Relaxed crystal structures

LiSnSbSe3 (P3m1), relaxed in r2SCAN+rVV10:
{"group": "P3m1", "cell": {"a": 4.079, "c": 10.153}, "sites": [["Li", "1a", 0, 0, 0], ["Sn", "1b", "1/3", "2/3", 0.3133], ["Sb", "1c", "2/3", "1/3", 0.6831], ["Se", "1a", 0, 0, 0.5201], ["Se", "1b", "1/3", "2/3", 0.8484], ["Se", "1c", "2/3", "1/3", 0.1551]]}

Ge2Sb2Se5 (P21/m), relaxed in r2SCAN+rVV10:
{"group": "P2_1/m", "cell": {"a": 6.885, "b": 3.98, "c": 16.643, "beta": 89.76}, "sites": [["Se", "2e", 0.2532, 0.25, -0.0027], ["Ge", "2e", 0.5881, 0.25, 0.1182], ["Se", "2e", 0.9062, 0.25, 0.2017], ["Sb", "2e", 0.2555, 0.25, 0.329], ["Se", "2e", 0.5888, 0.25, 0.4101], ["Sb", "2e", 0.9207, 0.25, 0.8988], ["Se", "2e", 0.5717, 0.25, 0.7965], ["Ge", "2e", 0.2543, 0.25, 0.6739], ["Se", "2e", 0.9224, 0.25, 0.5859]]}

LiSnSbSe3 (P21/c), relaxed in r2SCAN+rVV10:
{"group": "P2_1/a", "cell": {"a": 8.322, "b": 12.342, "c": 5.889, "beta": 89.41}, "sites": [["Sn", "4e", 0.3614, 0.4172, 0.2584], ["Sb", "4e", 0.3459, 0.0855, 0.225], ["Li", "4e", 0.364, 0.7581, 0.2441], ["Se", "4e", 0.1255, 0.2428, 0.27], ["Se", "4e", 0.1291, 0.6, 0.2187], ["Se", "4e", 0.1422, 0.9187, 0.252]]}
